Relaxed structures from a DFT study of an O vacancy near the interface of amorphous Al2O3 on amorphous InGa3Zn2O8

They can include metastable forms and reference structures, such as a clean host or a free molecule. Learned potentials proposed many of the starting structures, and made any amorphous part.

A periodic cell (Al52Ga30In10O157Zn20, charge +1, net moment 1 μB), relaxed in r2SCAN:
269
Lattice="11 0 0 0 11 0 0 0 25.3497" pbc="T T T"
Ga 8.366 3.906 0.23
O 7.868 9.382 0.228
O 0.286 9.908 0.287
In 2.522 3.903 0.427
Zn 7.551 0.333 0.719
Zn 3.611 0.673 0.681
O 5.612 7.189 0.729
Ga 9.587 9.096 0.928
Ga 5.544 5.232 0.967
Ga 3.442 7.339 1.008
O 5.794 3.194 1.21
O 3.686 5.466 1.165
O 8.947 5.466 1.157
In 10.981 6.194 1.247
O 1.517 7.726 1.201
O 8.979 2.821 1.613
O 2.989 2.289 1.67
Zn 10.925 2.877 1.682
O 3.295 10.096 1.726
O 0.362 0.996 1.763
Zn 1.444 9.697 1.903
O 8.975 10.559 2.145
O 6.261 0.355 2.191
O 0.777 4.469 2.325
O 9.857 7.801 2.325
Ga 6.023 2.1 2.627
O 5.998 5.503 2.812
Zn 8.293 6.406 2.756
O 3.928 7.813 2.791
Ga 10.283 0.394 3.15
O 7.251 7.993 3.12
Zn 8.682 3.673 3.273
Ga 2.803 2.015 3.45
Ga 5.615 7.278 3.35
Ga 3.856 9.86 3.447
In 7.279 10.011 3.47
O 0.363 9.837 3.592
O 4.626 2.55 3.866
Zn 4.746 4.585 3.909
O 0.924 6.721 3.884
O 7.26 2.464 3.954
Ga 10.689 8.08 3.962
O 2.872 0.347 4.125
Ga 1.241 4.814 4.079
O 9.983 1.855 4.289
O 8.712 5.241 4.299
Zn 2.771 7.139 4.322
O 5.413 9.766 4.41
O 1.733 2.945 4.58
O 3.08 5.215 4.688
O 2.946 8.911 5.04
O 8.62 10.687 4.955
Zn 1.596 10.342 5.093
Ga 8.281 1.529 5.22
O 5.161 7.211 5.183
Ga 5.445 2.452 5.569
O 5.863 4.261 5.642
O 10.036 8.032 5.652
O 0.492 4.695 5.827
Zn 10.684 2.902 5.853
Ga 4.613 8.847 5.977
O 6.62 1.165 6.138
In 7.784 4.987 6.183
Zn 4.774 5.863 6.442
O 8.73 2.87 6.517
In 2.413 3.881 6.528
Zn 10.719 6.331 6.588
O 3.994 2.416 6.738
In 9.077 9.577 6.704
O 0.587 10.341 6.682
O 4.508 10.437 7.013
O 7.048 9.16 7.212
O 0.924 2.448 7.443
O 1.315 7.066 7.435
Ga 6.288 10.816 7.395
O 9.147 5.751 7.471
Zn 1.623 0.63 7.631
O 6.296 5.977 7.686
Ga 0.852 8.768 7.719
O 3.601 5.091 7.768
O 4.203 8.019 7.793
O 8.794 0.259 8.109
Ga 4.417 1.898 8.447
In 7.993 2.23 8.489
O 10.126 8.909 8.463
O 6.094 1.157 8.724
Zn 2.824 6.7 8.704
Ga 3.844 9.752 8.685
In 6.155 7.815 8.777
O 3.104 0.731 8.896
O 2.023 9.476 8.903
Ga 5.434 4.822 8.976
Ga 0.323 2.69 9.206
O 7.112 3.992 9.203
Zn 8.771 5.125 9.234
O 9.621 3.224 9.563
O 4.472 3.279 9.653
O 5.451 9.685 9.658
O 0.166 0.894 9.835
O 1.544 3.94 9.816
Ga 9.533 10.94 9.812
Ga 9.545 7.941 9.894
O 4.863 6.272 10.013
O 7.795 7.442 9.969
O 10.087 6.25 10.276
Zn 1.81 10.972 10.305
Zn 6.261 0.216 10.604
O 8.161 1.007 10.612
O 2.07 6.864 10.614
Ga 3.027 3.32 10.764
O 9.825 9.488 11.014
In 0.677 5.357 11.182
O 2.896 9.786 11.326
O 2.374 1.74 11.482
In 9.038 2.645 11.672
Zn 7.841 6.434 11.65
Ga 4.437 6.298 11.811
Ga 2.169 8.235 11.865
O 5.185 0.97 12.034
O 3.515 4.598 12.049
O 0.017 3.425 12.126
O 8.463 4.694 12.101
O 6.088 6.845 12.445
Zn 3.502 0.189 12.482
Ga 0.928 1.631 12.709
O 3.491 7.453 12.946
Ga 9.868 9.079 12.863
O 10.095 1.194 13.012
O 8.512 7.84 12.984
O 0.624 8.29 12.998
Ga 5.727 2.141 13.304
O 0.665 5.627 13.285
O 7.456 2.688 13.368
O 1.774 0.099 13.479
Ga 6.744 8.247 13.509
Zn 3.535 3.663 13.698
O 6.631 10.042 13.685
Al 8.132 4.286 13.758
Al 0.264 4.049 13.905
O 1.576 2.805 14.001
Al 0.713 7.044 14.288
O 9.818 9.937 14.506
O 9.634 3.9 14.6
O 7.528 5.609 14.747
Ga 9.688 0.782 14.779
Al 3.763 7.498 14.766
O 4.214 5.68 14.961
O 3.402 9.327 15.027
O 5.525 1.442 15.078
O 5.791 7.623 15.063
Al 2.026 10.492 15.095
Al 6.523 10.92 15.172
O 2.121 6.843 15.273
O 10.365 7.234 15.382
O 3.32 3.44 15.641
Al 5.877 5.806 15.575
O 8.114 0.475 15.816
O 0.896 4.302 15.797
Al 8.754 6.534 15.791
Al 1.601 2.517 15.858
Al 2.612 5.189 15.87
O 2.407 0.945 16.03
O 10.712 1.889 15.955
Al 10.054 8.936 16.037
O 8.316 8.257 16.1
O 0.768 9.66 16.064
Al 4.851 2.706 16.201
Al 9.9 3.554 16.411
O 5.922 4.117 16.366
O 5.815 9.868 16.402
Al 6.626 8.264 16.697
Al 4.149 9.406 16.654
O 9.073 5.165 16.892
O 8.21 2.865 16.971
O 4.156 7.692 16.997
O 6.798 6.379 17.105
Al 7.409 4.417 17.327
Al 8.06 1.204 17.465
O 2.684 5.339 17.615
O 4.444 1.966 17.696
O 3.04 10.206 17.656
O 1.693 2.593 17.775
Al 1.298 9.637 17.781
Al 2.825 1.028 17.934
O 10.3 9.114 18.076
O 10.456 3.48 18.191
Al 3.003 7.015 18.156
O 1.525 7.968 18.24
O 6.649 0.603 18.314
O 9.489 0.797 18.432
Al 1.333 4.357 18.383
O 6.918 8.552 18.426
Al 0.055 1.806 18.511
O 1.043 0.23 18.566
O 0.234 5.737 18.575
Al 7.351 6.852 18.898
Al 10.876 7.441 18.949
O 7.617 4.795 19.046
Al 9.573 5.071 18.951
O 9.103 6.882 19.031
Al 5.266 1.56 19.241
Al 9.57 10.242 19.331
Al 6.487 10.066 19.389
O 3.524 0.94 19.686
O 4.841 9.359 19.675
O 3.582 6.809 19.788
O 6.093 2.924 20.134
O 1.999 4.259 20.089
O 6.076 6.451 20.067
O 0.589 1.914 20.23
O 8.079 10.055 20.211
Al 1.102 0.168 20.474
Al 6.256 4.714 20.526
O 5.862 0.473 20.625
O 2.204 9.746 20.577
O 9.885 4.723 20.671
O 0.289 7.506 20.671
Al 5.027 7.837 20.657
Al 3.881 10.462 20.691
Al 3.056 5.512 20.84
O 10.555 10.339 20.756
Al 1.406 3.037 21.259
O 4.483 4.609 21.387
Al 6.693 1.83 21.498
Al 0.144 5.843 21.545
Al 1.832 8.163 21.541
O 6.374 8.576 21.623
O 1.903 6.265 21.936
O 3.696 8.221 21.891
Al 7.723 9.578 21.893
O 8.368 2.357 21.981
O 7.292 4.895 22.03
Al 8.979 4.229 22.153
O 1.121 0.421 22.264
O 2.788 2.462 22.26
O 0.498 3.989 22.398
O 4.026 10.944 22.483
Al 10.734 10.192 22.59
Al 4.234 3.405 22.669
O 9.212 9.067 22.717
O 5.726 2.469 22.848
O 9.874 6.046 22.77
O 7.217 0.109 22.853
O 0.924 8.846 23.038
Al 2.59 0.835 23.051
Al 6.665 5.777 23.449
O 5.089 6.397 23.417
Al 8.551 1.371 23.474
Al 4.298 7.918 23.496
Al 5.484 10.812 23.534
Al 9.333 7.484 23.556
O 10.055 0.487 23.874
O 9.332 3.78 23.951
Al 0.097 3.979 24.08
O 7.665 7.12 24.053
O 5.468 9.151 24.153
O 4.116 3.499 24.429
O 2.966 8.019 24.646
O 2.168 0.556 24.702
Al 5.772 2.61 24.774
O 6.697 4.585 24.829
Al 1.14 8.398 24.788
O 5.187 0.875 24.907
O 7.597 1.925 24.873
O 0.978 5.179 25.002
O 10.352 7.713 24.993
O 0.574 2.605 25.087
Al 6.658 8.202 25.078
Al 0.46 0.76 25.238

A periodic cell (Al52Ga30In10O157Zn20, charge +2), relaxed in r2SCAN:
269
Lattice="11 0 0 0 11 0 0 0 25.3497" pbc="T T T"
Ga 8.358 3.901 0.223
O 7.857 9.389 0.223
O 0.278 9.909 0.283
In 2.516 3.902 0.424
Zn 7.528 0.335 0.717
Zn 3.612 0.677 0.682
O 5.598 7.187 0.707
Ga 9.577 9.104 0.921
Ga 5.538 5.229 0.961
Ga 3.441 7.335 0.997
O 5.788 3.198 1.201
O 3.68 5.463 1.166
O 8.94 5.46 1.158
O 1.515 7.726 1.2
In 10.975 6.197 1.253
O 8.978 2.82 1.606
O 2.982 2.289 1.668
Zn 10.919 2.877 1.671
O 3.29 10.102 1.726
O 0.366 0.999 1.755
Zn 1.441 9.693 1.893
O 8.961 10.563 2.146
O 6.245 0.359 2.201
O 0.769 4.463 2.322
O 9.841 7.808 2.319
Ga 6.012 2.11 2.621
Zn 8.282 6.422 2.74
O 5.991 5.502 2.806
O 3.924 7.811 2.78
Ga 10.28 0.399 3.128
O 7.234 8 3.107
Zn 8.665 3.716 3.238
Ga 5.606 7.274 3.346
Ga 2.784 2.012 3.445
Ga 3.853 9.866 3.442
In 7.266 10.011 3.472
O 0.349 9.837 3.578
O 7.258 2.501 3.926
O 4.607 2.565 3.851
Zn 4.719 4.599 3.892
O 0.883 6.708 3.872
Ga 10.666 8.085 3.959
O 2.875 0.35 4.136
Ga 1.212 4.803 4.076
O 9.982 1.839 4.285
O 8.704 5.264 4.295
Zn 2.736 7.127 4.266
O 5.399 9.751 4.424
O 1.714 2.933 4.587
O 3.053 5.213 4.681
O 2.912 8.889 5.011
O 8.584 10.691 4.975
Zn 1.576 10.331 5.062
Ga 8.266 1.544 5.175
O 5.155 7.19 5.177
Ga 5.401 2.469 5.553
O 5.838 4.264 5.646
O 10.046 8.061 5.663
Zn 10.676 2.884 5.845
O 0.466 4.686 5.826
Ga 4.558 8.805 5.955
O 6.583 1.173 6.073
In 7.77 4.987 6.167
Zn 4.76 5.856 6.446
O 8.71 2.867 6.491
In 2.391 3.897 6.52
Zn 10.694 6.331 6.57
O 3.945 2.389 6.721
In 9.079 9.608 6.723
O 0.617 10.352 6.686
O 4.439 10.409 6.987
O 7.053 9.194 7.239
Ga 6.22 10.812 7.271
O 1.303 7.046 7.419
Zn 1.703 0.664 7.526
O 0.913 2.443 7.465
O 9.13 5.749 7.469
O 6.29 5.97 7.689
Ga 0.842 8.753 7.687
O 3.591 5.075 7.775
O 4.192 7.985 7.77
O 8.887 0.296 8.147
Ga 4.394 1.881 8.424
In 7.995 2.223 8.445
O 10.126 8.87 8.445
O 6.081 1.126 8.645
Zn 2.797 6.681 8.686
Ga 3.816 9.707 8.666
In 6.152 7.808 8.768
O 3.08 0.712 8.898
O 2.01 9.413 8.911
Ga 5.442 4.808 8.974
Ga 0.328 2.672 9.23
O 7.113 3.966 9.185
Zn 8.745 5.126 9.226
O 9.615 3.214 9.559
O 4.486 3.254 9.626
O 5.387 9.628 9.665
O 1.554 3.926 9.848
Ga 9.526 7.94 9.884
Ga 9.52 10.973 9.873
O 0.146 0.941 10.017
O 4.882 6.246 10.031
O 7.777 7.451 9.987
Zn 1.754 10.908 10.247
O 10.027 6.243 10.335
Zn 6.207 0.196 10.453
O 2.07 6.829 10.615
O 8.1 0.982 10.657
Ga 3.069 3.326 10.758
O 9.835 9.489 11.011
In 0.649 5.351 11.166
O 2.848 9.784 11.322
O 2.41 1.79 11.545
In 9.009 2.665 11.64
Zn 7.804 6.477 11.705
Ga 4.456 6.336 11.817
Ga 2.143 8.22 11.844
O 5.167 0.926 11.958
O 10.956 3.447 12.127
O 3.681 4.538 12.069
O 8.298 4.672 12.129
Zn 3.444 0.218 12.435
O 6.057 7.053 12.422
Ga 0.888 1.611 12.673
O 3.443 7.437 12.949
Ga 9.889 9.129 12.865
O 10.075 1.182 13.017
O 8.452 7.975 13
O 0.599 8.277 12.982
Ga 6.283 1.212 13.312
O 0.704 5.607 13.284
O 7.52 2.531 13.37
O 1.748 0.096 13.48
Ga 6.729 8.39 13.552
Zn 3.25 3.758 13.673
Al 8.051 4.203 13.784
Al 0.202 4.051 13.901
O 6.663 10.325 13.858
O 1.494 2.789 13.999
Al 0.702 7.041 14.277
O 9.791 9.957 14.52
O 9.587 3.911 14.611
O 7.491 5.603 14.722
Ga 9.706 0.798 14.806
Al 3.73 7.516 14.764
O 4.201 5.722 14.966
O 3.404 9.335 15.041
O 5.573 1.43 15.095
O 5.797 7.692 15.057
Al 2.021 10.502 15.099
O 2.095 6.861 15.285
O 10.335 7.248 15.342
Al 6.55 10.969 15.53
O 3.322 3.445 15.561
Al 5.862 5.829 15.565
O 0.887 4.316 15.787
Al 8.737 6.537 15.752
Al 1.565 2.524 15.866
Al 2.596 5.214 15.881
O 8.188 0.473 15.957
O 2.394 0.965 16.021
O 10.7 1.918 15.972
Al 10.036 8.945 16.043
O 8.29 8.258 16.102
O 0.754 9.669 16.06
Al 4.854 2.721 16.159
O 5.92 4.129 16.332
Al 9.885 3.584 16.428
O 5.78 9.814 16.531
Al 4.106 9.369 16.695
Al 6.618 8.222 16.763
O 9.056 5.196 16.881
O 8.199 2.901 16.996
O 4.136 7.66 17.002
O 6.762 6.376 17.109
Al 7.389 4.456 17.33
Al 8.103 1.269 17.571
O 2.683 5.33 17.619
O 3.005 10.218 17.648
O 4.447 1.976 17.657
O 1.694 2.613 17.773
Al 1.269 9.653 17.786
Al 2.82 1.04 17.925
O 10.289 9.135 18.075
O 10.455 3.5 18.199
Al 2.98 7.008 18.172
O 1.513 7.981 18.238
O 6.649 0.607 18.29
Al 1.332 4.368 18.403
O 9.511 0.848 18.514
Al 0.07 1.833 18.543
O 6.936 8.526 18.478
O 1.035 0.25 18.571
O 0.234 5.75 18.568
O 7.615 4.822 19.05
Al 9.579 5.084 18.968
Al 7.361 6.835 18.956
Al 10.876 7.448 18.964
O 9.111 6.889 19.058
Al 5.261 1.569 19.22
Al 9.582 10.26 19.349
Al 6.48 10.046 19.428
O 4.812 9.362 19.637
O 3.529 0.956 19.661
O 3.569 6.811 19.795
O 6.1 2.92 20.122
O 1.996 4.276 20.102
O 6.057 6.445 20.09
O 0.605 1.928 20.248
O 8.089 10.102 20.214
Al 1.103 0.177 20.487
Al 6.233 4.707 20.546
O 5.849 0.471 20.602
Al 5.011 7.848 20.643
O 2.206 9.761 20.575
O 9.894 4.723 20.678
O 0.3 7.504 20.68
Al 3.884 10.477 20.677
O 10.567 10.332 20.768
Al 3.056 5.522 20.862
Al 1.415 3.051 21.277
O 4.477 4.597 21.387
Al 6.693 1.817 21.497
Al 1.833 8.176 21.548
O 6.377 8.633 21.546
Al 0.154 5.843 21.569
O 3.698 8.238 21.885
Al 7.733 9.603 21.892
O 8.367 2.364 21.969
O 7.288 4.895 22.03
O 1.911 6.279 21.958
Al 8.972 4.229 22.151
O 1.118 0.426 22.275
O 2.79 2.461 22.265
O 0.513 4.011 22.407
O 4.028 10.955 22.472
Al 10.735 10.198 22.601
Al 4.234 3.399 22.673
O 9.209 9.074 22.72
O 7.211 0.132 22.837
O 5.724 2.466 22.842
O 9.867 6.045 22.776
O 0.922 8.851 23.041
Al 2.592 0.833 23.055
Al 6.66 5.78 23.446
O 5.087 6.405 23.383
Al 8.559 1.398 23.475
Al 4.29 7.92 23.491
Al 5.482 10.819 23.525
Al 9.328 7.488 23.556
O 10.051 0.496 23.876
O 9.331 3.762 23.944
O 7.656 7.13 24.041
Al 0.094 3.985 24.085
O 5.473 9.152 24.125
O 4.116 3.499 24.429
O 2.962 8.02 24.642
O 2.171 0.551 24.704
Al 5.769 2.609 24.77
O 6.694 4.59 24.823
Al 1.134 8.397 24.788
O 5.191 0.872 24.908
O 7.591 1.932 24.872
O 0.97 5.186 25.009
O 10.344 7.715 24.994
O 0.581 2.608 25.08
Al 6.652 8.207 25.071
Al 0.462 0.762 25.233

A periodic cell (Al52Ga30In10O157Zn20, charge +2), relaxed in r2SCAN:
269
Lattice="11 0 0 0 11 0 0 0 25.3497" pbc="T T T"
Ga 8.371 3.913 0.216
O 7.872 9.395 0.215
O 0.303 9.914 0.281
In 2.54 3.89 0.416
Zn 7.569 0.356 0.712
Zn 3.651 0.652 0.68
O 5.599 7.184 0.683
Ga 9.591 9.102 0.913
Ga 5.549 5.231 0.966
Ga 3.461 7.332 1.005
O 8.95 5.465 1.144
O 5.812 3.2 1.196
O 3.69 5.456 1.161
In 10.987 6.197 1.247
O 1.529 7.724 1.198
O 8.976 2.814 1.598
O 3.008 2.273 1.662
Zn 10.918 2.883 1.661
O 3.301 10.092 1.741
O 0.379 1.007 1.756
Zn 1.451 9.676 1.906
O 8.971 10.562 2.136
O 6.248 0.358 2.167
O 0.77 4.464 2.314
O 9.841 7.802 2.306
Ga 5.992 2.1 2.617
Zn 8.282 6.396 2.738
O 5.976 5.499 2.819
O 3.928 7.793 2.8
Ga 10.29 0.391 3.121
O 7.234 7.977 3.116
Zn 8.655 3.649 3.259
Ga 2.771 1.992 3.437
Ga 5.605 7.265 3.399
In 7.253 9.998 3.436
Ga 3.841 9.849 3.468
O 0.346 9.825 3.586
O 4.594 2.546 3.855
Zn 4.701 4.586 3.901
O 0.882 6.711 3.868
O 7.222 2.453 3.957
Ga 10.649 8.074 3.956
O 2.842 0.332 4.144
Ga 1.204 4.804 4.073
O 9.94 1.816 4.278
O 8.685 5.219 4.283
Zn 2.729 7.124 4.296
O 5.402 9.734 4.423
O 1.695 2.93 4.561
O 3.041 5.207 4.695
O 2.927 8.882 5.042
O 8.536 10.655 4.971
Zn 1.566 10.302 5.102
Ga 8.237 1.498 5.212
O 5.161 7.175 5.228
Ga 5.403 2.444 5.556
O 9.962 8.001 5.632
O 5.814 4.254 5.654
Zn 10.655 2.867 5.807
O 0.437 4.673 5.815
Ga 4.585 8.801 5.993
O 6.572 1.163 6.158
In 7.741 4.952 6.153
O 8.691 2.849 6.498
In 2.362 3.867 6.52
Zn 4.729 5.835 6.495
Zn 10.623 6.29 6.574
O 3.94 2.394 6.715
In 8.979 9.52 6.691
O 0.519 10.302 6.677
O 4.448 10.387 7.024
O 6.968 9.11 7.262
O 0.87 2.399 7.4
O 1.211 7.052 7.398
Ga 6.232 10.783 7.376
O 9.046 5.739 7.478
Zn 1.584 0.591 7.587
Ga 0.729 8.738 7.729
O 3.519 5.071 7.797
O 6.228 5.936 7.766
O 4.136 7.958 7.837
O 8.71 0.232 8.094
Ga 4.35 1.853 8.412
In 7.925 2.201 8.444
O 9.989 8.859 8.473
O 6.024 1.113 8.72
Zn 2.681 6.664 8.657
Ga 3.768 9.692 8.688
O 3.03 0.695 8.886
In 6.084 7.766 8.858
O 1.94 9.42 8.898
Ga 5.408 4.773 9.046
Ga 0.239 2.633 9.143
O 7.065 3.921 9.254
Zn 8.682 5.092 9.255
O 9.551 3.17 9.544
O 4.404 3.224 9.637
O 5.353 9.633 9.695
O 0.086 0.86 9.831
O 1.445 3.878 9.775
Ga 9.457 10.898 9.784
Ga 9.41 7.881 9.925
O 4.947 6.187 10.181
O 10.048 6.211 10.182
O 7.661 7.379 10.176
Zn 1.707 10.905 10.274
Zn 6.177 0.194 10.544
O 8.097 0.932 10.646
O 1.975 6.773 10.569
Ga 2.915 3.222 10.68
O 9.81 9.454 10.984
In 0.567 5.3 11.167
O 2.796 9.746 11.317
O 2.336 1.667 11.482
In 8.998 2.625 11.632
Ga 2.14 8.144 11.781
Ga 4.416 5.996 11.914
Zn 7.577 6.405 11.906
O 3.342 4.43 12.035
O 5.202 0.842 12.133
O 0 3.388 12.122
O 8.542 4.705 12.12
Zn 3.454 0.145 12.444
Ga 0.877 1.588 12.687
O 3.551 7.414 12.803
Ga 9.896 9.121 12.812
O 5.935 5.681 12.913
O 10.07 1.162 13.025
O 8.33 8.061 12.952
O 0.584 8.255 12.977
O 7.504 2.602 13.323
O 0.567 5.627 13.306
O 1.744 0.084 13.481
Ga 6.318 1.238 13.493
Zn 3.23 3.657 13.682
Al 8.152 4.233 13.753
Al 0.204 4.029 13.896
O 1.48 2.751 14.027
Ga 7.245 8.762 14.234
O 6.832 10.55 14.188
Al 0.596 7.052 14.319
O 9.758 9.958 14.473
O 9.622 3.782 14.624
Al 3.691 7.532 14.591
O 7.727 5.678 14.704
Al 5.89 5.776 14.747
Ga 9.734 0.826 14.826
O 4.104 5.77 14.883
O 5.795 7.665 14.901
O 3.353 9.304 15.014
Al 2.016 10.538 15.099
O 2.062 6.931 15.238
O 5.635 1.547 15.251
O 10.27 7.34 15.456
O 3.33 3.483 15.564
O 0.916 4.341 15.783
Al 2.595 5.273 15.841
Al 6.586 0.17 15.944
Al 1.591 2.545 15.885
Al 8.655 6.614 15.944
O 8.117 8.417 15.94
O 2.45 0.991 16.019
O 10.755 1.908 16.041
Al 10.022 9.051 16.047
O 8.352 0.506 16.083
O 5.986 4.293 16.071
O 0.728 9.768 16.06
Al 4.903 2.893 16.175
Al 9.918 3.598 16.434
O 5.719 9.78 16.476
Al 4.062 9.385 16.642
Al 6.306 8.086 16.815
O 9.163 5.203 16.906
O 8.183 2.981 16.997
O 7.04 6.447 17.107
O 4.336 7.717 17.111
Al 7.383 4.587 17.224
Al 8.213 1.384 17.63
O 2.73 5.387 17.585
O 3.016 10.247 17.635
O 4.481 2.138 17.681
O 1.746 2.641 17.784
Al 1.277 9.695 17.778
Al 2.871 1.088 17.909
O 6.66 0.611 18.038
O 10.3 9.179 18.05
O 10.497 3.511 18.202
Al 3.063 7.04 18.177
O 1.573 8.013 18.185
Al 1.394 4.402 18.39
O 6.922 8.55 18.432
O 1.052 0.276 18.581
O 9.537 0.92 18.636
Al 0.12 1.867 18.556
O 0.291 5.766 18.561
Al 9.609 5.098 18.916
Al 7.432 6.885 18.934
Al 10.938 7.459 18.933
O 7.631 4.859 19.005
O 9.179 6.932 19.013
Al 5.286 1.644 19.202
Al 6.504 10.064 19.356
Al 9.61 10.28 19.357
O 3.601 0.956 19.63
O 4.856 9.388 19.666
O 3.608 6.84 19.809
O 6.148 2.971 20.094
O 2.044 4.301 20.093
O 6.112 6.497 20.068
O 8.104 10.051 20.165
O 0.659 1.952 20.26
Al 1.103 0.199 20.498
O 6.015 0.54 20.463
Al 6.3 4.755 20.503
O 2.199 9.772 20.545
O 9.915 4.764 20.645
O 0.341 7.535 20.651
Al 5.061 7.871 20.67
Al 3.86 10.46 20.652
O 10.573 10.357 20.786
Al 3.095 5.545 20.866
Al 1.453 3.088 21.275
O 4.521 4.62 21.366
Al 6.754 1.863 21.46
Al 0.172 5.873 21.539
Al 1.853 8.19 21.547
O 6.394 8.641 21.609
O 1.931 6.296 21.948
O 3.71 8.287 21.886
Al 7.76 9.615 21.869
O 8.419 2.393 21.955
O 7.323 4.921 22.013
Al 9.016 4.269 22.138
O 1.163 0.424 22.28
O 2.823 2.486 22.255
O 0.518 4.03 22.393
O 4.086 10.998 22.41
Al 10.758 10.208 22.615
Al 4.278 3.421 22.651
O 9.886 6.07 22.749
O 9.229 9.086 22.714
O 7.243 0.153 22.799
O 5.763 2.481 22.808
Al 2.639 0.855 23.045
O 0.943 8.856 23.039
O 5.106 6.43 23.337
Al 6.675 5.791 23.432
Al 8.59 1.415 23.457
Al 4.307 7.941 23.491
Al 5.52 10.832 23.497
Al 9.339 7.5 23.551
O 10.079 0.507 23.869
O 9.354 3.788 23.941
O 7.672 7.134 24.043
Al 0.118 3.991 24.079
O 5.479 9.177 24.136
O 4.146 3.512 24.409
O 2.979 8.02 24.643
O 2.21 0.557 24.693
Al 5.794 2.623 24.753
O 6.702 4.595 24.809
Al 1.155 8.397 24.788
O 5.2 0.89 24.87
O 7.613 1.939 24.851
O 0.995 5.188 25.005
O 10.363 7.722 24.984
O 0.606 2.61 25.072
Al 6.662 8.217 25.065
Al 0.5 0.764 25.233
